Relaxed surfaces of HgS (P63mc)

Miller indices refer to the conventional cell with roughly a = 4.2 Å, c = 6.8 Å. A slab's termination, or an adsorbate's site, needn't be the most stable one. Unless it was free, the lattice is the bulk crystal's, which may come from another functional.

A (10-13) slab (28 Hg and 28 S atoms), relaxed in r2SCAN+rVV10 with the first 22 atoms held:
56
Lattice="8.3395 0 0 2.0849 12.7937 0 0 0 27.5866" pbc="T T F"
S 4.17 10.865 11.159
S 8.34 10.865 11.159
Hg 2.085 12.333 11.232
Hg 6.255 12.333 11.232
S 2.085 3.959 11.479
S 6.255 3.959 11.479
Hg 4.17 3.388 12.833
Hg 8.34 3.388 12.833
S 2.085 7.808 13.08
S 6.255 7.808 13.08
Hg 4.17 9.275 13.153
Hg 8.34 9.275 13.153
S 4.17 0.901 13.4
S 8.34 0.901 13.4
Hg 2.085 0.33 14.754
Hg 6.255 0.33 14.754
S 4.17 4.75 15.001
S 8.34 4.75 15.001
Hg 2.085 6.217 15.074
Hg 6.255 6.217 15.074
S 4.17 10.637 15.321
S 8.34 10.637 15.321
S 3.395 10.482 6.779
S 2.341 3.945 7.194
S 6.075 4.496 7.342
Hg 5.661 10.801 7.255
S 8.003 10.907 7.35
Hg 8.409 4.522 7.537
Hg 2.535 12.263 7.983
Hg 3.524 5.69 8.259
Hg 5.541 2.572 8.63
Hg 8.234 9.026 8.734
S 3.966 0.833 9.058
S 8.077 1.301 9.305
Hg 2.065 2.37 9.485
S 8.311 6.802 9.533
S 4.173 7.484 9.641
Hg 6.051 6.342 10.853
Hg 2.069 6.548 10.895
Hg 2.067 9.924 16.595
Hg 8.225 2.902 16.658
Hg 6.255 10.713 16.742
S 2.258 1.876 16.903
Hg 4.768 3.263 16.963
S 6.346 1.383 17.139
S 6.535 7.739 17.267
S 1.894 7.492 17.375
Hg 4.229 7.176 17.735
Hg 1.458 0.089 18.201
Hg 7.595 5.98 18.421
S 4.58 4.804 19.051
S 2.401 11.051 19.129
S 6.109 11.482 19.063
Hg 8.438 11.61 19.06
Hg 2.3 4.419 19.225
S 8.347 4.011 19.438

A (10-13) slab (40 Hg and 40 S atoms), relaxed in r2SCAN+rVV10 with the first 24 atoms held:
80
Lattice="8.3395 0 0 2.0849 12.7937 0 0 0 33.3494" pbc="T T F"
Hg 2.085 0.33 14.754
Hg 6.255 0.33 14.754
S 4.17 4.75 15.001
S 8.34 4.75 15.001
Hg 2.085 6.217 15.074
Hg 6.255 6.217 15.074
S 4.17 10.637 15.321
S 8.34 10.637 15.321
Hg 2.085 10.066 16.675
Hg 6.255 10.066 16.675
S 2.085 1.692 16.921
S 6.255 1.692 16.921
Hg 4.17 3.16 16.995
Hg 8.34 3.16 16.995
S 2.085 7.579 17.242
S 6.255 7.579 17.242
Hg 4.17 7.008 18.596
Hg 8.34 7.008 18.596
S 2.085 11.428 18.842
S 6.255 11.428 18.842
Hg 2.085 0.102 18.916
Hg 6.255 0.102 18.916
S 4.17 4.521 19.163
S 8.34 4.521 19.163
S 2.255 3.897 7.283
S 5.985 4.573 7.384
S 2.291 9.961 7.392
Hg 8.304 4.389 7.521
S 6.926 10.554 7.577
Hg 4.622 10.149 7.709
Hg 3.255 5.698 8.415
Hg 10.26 12.034 8.388
Hg 5.355 2.636 8.591
Hg 7.739 8.697 8.706
S 3.871 0.864 9.114
S 7.891 1.285 9.523
Hg 1.883 2.247 9.642
S 8.298 6.61 9.641
S 4.087 7.485 9.705
Hg 5.85 6.151 10.818
S 4.196 10.968 11.035
S 8.52 10.815 11.112
Hg 6.467 12.208 11.13
Hg 1.833 7.025 11.162
S 6.129 3.788 11.403
S 2.11 4.123 11.443
Hg 2.178 12.308 11.696
Hg 8.294 3.643 12.58
Hg 4.065 3.28 12.8
Hg 4.409 9.421 12.911
Hg 8.22 9.31 13.042
S 6.269 7.731 13.062
S 4.171 0.828 13.413
S 2.183 8.045 13.35
S 8.342 1.141 13.581
Hg 6.257 3.898 20.399
Hg 2.072 4.029 20.487
Hg 1.886 9.645 20.519
S 4.13 8.38 20.817
Hg 6.256 9.853 20.786
S 8.263 8.198 20.944
S 1.977 1.489 21.116
S 6.159 1.427 21.171
Hg 3.982 0.718 22.393
Hg 4.127 6.5 22.43
Hg 8.243 1.529 22.589
S 6.463 5.431 22.651
S 2.365 11.357 22.838
S 2.235 4.952 22.889
Hg 9 6.794 23.129
S 6.063 11.074 23.145
Hg 8.419 10.923 23.321
Hg 5.598 3.667 23.933
Hg 3.331 9.607 24.063
S 4.476 1.84 24.899
S 8.19 2.313 24.901
Hg 2.176 2.4 24.869
S 8.651 8.507 24.894
Hg 6.363 8.134 24.984
S 4.078 7.672 25.157

A (10-12) slab (24 Hg and 24 S atoms), relaxed in r2SCAN+rVV10 with the first 20 atoms held:
48
Lattice="8.3395 0 0 0 9.9236 0 0 0 28.9991" pbc="T T F"
S 2.085 9.628 11.41
S 6.255 9.628 11.41
Hg 0 5.244 12.023
Hg 4.17 5.244 12.023
S 0 2.914 13.061
S 4.17 2.914 13.061
Hg 2.085 8.454 13.674
Hg 6.255 8.454 13.674
S 0 6.999 13.886
S 4.17 6.999 13.886
Hg 2.085 2.616 14.5
Hg 6.255 2.616 14.5
S 2.085 0.286 15.537
S 6.255 0.286 15.537
Hg 0 5.825 16.151
Hg 4.17 5.825 16.151
S 2.085 4.371 16.363
S 6.255 4.371 16.363
Hg 0 9.911 16.976
Hg 4.17 9.911 16.976
S 4.17 7.626 7.849
S 0 8.048 8.05
Hg 0 0.427 8.225
S 4.17 2.004 8.727
S 0 2.642 8.976
Hg 2.323 8.126 9.262
Hg 6.017 8.126 9.262
Hg 2.488 3.604 9.403
Hg 5.852 3.604 9.403
S 2.063 5.632 10.617
S 6.276 5.632 10.617
Hg 4.17 1.122 11.239
Hg 0 1.157 11.292
S 0 7.575 18.039
S 4.17 7.567 18.014
S 0 1.963 18.659
Hg 2.319 3.255 18.656
Hg 6.02 3.255 18.656
S 4.17 1.581 18.967
Hg 2.124 7.263 19.527
Hg 6.216 7.263 19.527
Hg 0 0.305 20.43
S 2.328 4.915 20.613
S 6.012 4.915 20.613
Hg 0 4.875 20.709
Hg 4.17 9.669 21.008
S 1.911 8.971 21.45
S 6.428 8.971 21.45

A (10-14) slab (14 Hg and 14 S atoms), relaxed in r2SCAN+rVV10 with the first 12 atoms held:
28
Lattice="4.1698 0 0 0 15.9674 0 0 0 24.4008" pbc="T T F"
Hg 0 8.703 10.148
S 0 6.166 10.412
S 2.085 13.061 10.925
Hg 0 14.509 11.174
Hg 2.085 5.437 11.687
S 2.085 2.9 11.951
S 0 9.795 12.464
Hg 2.085 11.243 12.713
Hg 0 2.17 13.226
S 0 15.601 13.49
S 2.085 6.528 14.003
Hg 0 7.976 14.253
S 4.168 12.446 7.208
S 2.1 3.649 7.535
Hg 0.006 14.574 8.076
Hg 0.017 4.687 8.435
Hg 2.086 11.58 8.596
S 2.081 9.135 8.795
S 0.018 0.536 9.435
Hg 2.106 2.112 9.491
Hg 2.421 14.393 14.718
S 1.2 12.306 14.933
Hg 2.254 4.451 15.26
S 0.141 3.141 15.678
Hg 2.495 10.538 15.963
S 0.071 9.051 16.528
Hg 0.276 0.743 16.735
S 2.352 15.603 17.142

A (10-14) slab (28 Hg and 28 S atoms), relaxed in r2SCAN+rVV10 with the first 20 atoms held:
56
Lattice="8.3395 0 0 0 15.9674 0 0 0 24.9139" pbc="T T F"
S 2.085 13.061 10.925
S 6.255 13.061 10.925
Hg 0 14.509 11.174
Hg 4.17 14.509 11.174
Hg 2.085 5.437 11.687
Hg 6.255 5.437 11.687
S 2.085 2.9 11.951
S 6.255 2.9 11.951
S 0 9.795 12.464
S 4.17 9.795 12.464
Hg 2.085 11.243 12.713
Hg 6.255 11.243 12.713
Hg 0 2.17 13.226
Hg 4.17 2.17 13.226
S 0 15.601 13.49
S 4.17 15.601 13.49
S 2.085 6.528 14.003
S 6.255 6.528 14.003
Hg 0 7.976 14.253
Hg 4.17 7.976 14.253
S 7.775 12.693 6.895
S 3.16 13.388 7.247
Hg 5.459 12.978 7.269
S 1.984 3.607 7.672
S 6.583 3.863 7.826
Hg 8.286 14.632 8.05
Hg 4.258 4.274 8.074
Hg 2.514 11.373 8.247
S 5.638 10.163 8.913
Hg 0.476 4.966 8.963
S 1.891 9.25 9.031
Hg 7.923 9.694 9.187
S 4.412 0.263 9.289
Hg 2.428 1.65 9.316
Hg 6.198 1.938 9.325
S 0.13 0.542 9.494
Hg 4.615 8.292 9.891
S 4.151 5.992 10.354
S 8.295 6.542 10.666
Hg 2.103 14.592 14.567
Hg 6.266 15.47 14.915
Hg 2.1 4.401 15.219
Hg 5.549 4.604 15.183
S 6.023 12.506 15.166
S 2.311 12.183 15.26
Hg 8.308 11.822 15.483
S 8.163 3.386 15.641
S 4.006 2.951 15.862
Hg 4.966 10.647 16.11
S 7.976 9.233 16.544
Hg 0.62 1.406 16.632
Hg 1.912 8.987 16.82
S 4.22 8.569 16.944
S 1.675 15.41 17.34
Hg 3.98 15.914 17.336
S 6.303 15.944 17.319

A (11-23) slab (14 Hg and 14 S atoms), relaxed in r2SCAN+rVV10 with the first 12 atoms held:
28
Lattice="7.2222 0 0 3.6111 9.2432 0 0 0 24.3151" pbc="T T F"
Hg 4.815 7.511 10.14
S 4.815 1.563 10.337
Hg 2.407 2.184 10.908
S 6.019 5.48 11.105
Hg 8.426 6.1 11.675
S 1.204 0.153 11.872
Hg 6.019 0.773 12.443
S 2.407 4.069 12.64
Hg 4.815 4.689 13.21
S 8.426 7.985 13.407
Hg 6.019 8.606 13.978
S 6.019 2.658 14.175
S 4.578 3.692 7.036
S 5.882 8.096 7.745
Hg 1.507 1.067 8.028
Hg 3.118 5.183 8.063
S 8.326 3.202 8.853
Hg 7.859 8.863 9.016
Hg 5.812 3.893 9.13
S 9.573 6.96 9.462
Hg 1.274 2.961 14.639
S 4.676 6.581 14.9
S 2.358 1.102 15.849
Hg 6.615 5.738 15.889
Hg 4.707 0.967 16.127
S 8.615 4.896 16.728
Hg 9.546 7.101 16.656
S 6.676 0.045 17.021
